Relaxed crystal structures

CaC2 (C2/c), relaxed in PBE0:
{"group": "C2/c", "cell": {"a": 6.62, "b": 4.181, "c": 7.307, "beta": 106.63}, "sites": [["Ca", "4e", 0, 0.1804, 0.25], ["C", "8f", 0.2835, 0.1403, 0.0585]]}

SrC2 (C2/m), relaxed in r2SCAN:
{"group": "C2/m", "cell": {"a": 7.617, "b": 4.093, "c": 7.817, "beta": 107.68}, "sites": [["Sr", "4i", 0.2057, 0, 0.2474], ["C", "4i", 0.4569, 0, 0.0566], ["C", "4i", 0.9244, 0, 0.4393]]}

SrC2 (Pa-3), relaxed in r2SCAN:
{"group": "Pa-3", "cell": {"a": 6.168}, "sites": [["Sr", "4a", 0, 0, 0], ["C", "8c", 0.4415, 0.4415, 0.4415]]}

SrC2 (P3121), relaxed in r2SCAN:
{"group": "P3_121", "cell": {"a": 4.199, "c": 11.324}, "sites": [["Sr", "3a", 0.2385, 0, "1/3"], ["C", "6c", 0.1189, 0.4444, 0.1267]]}

BaC2 (P3121), relaxed in r2SCAN:
{"group": "P3_121", "cell": {"a": 4.484, "c": 12.032}, "sites": [["Ba", "3a", 0.2459, 0, "1/3"], ["C", "6c", 0.1033, 0.4325, 0.1266]]}

SrC2 (P42/mmc), relaxed in r2SCAN:
{"group": "P4_2/mmc", "cell": {"a": 4.574, "c": 5.705}, "sites": [["Sr", "2c", 0, 0.5, 0], ["C", "4j", 0.3633, 0, 0]]}
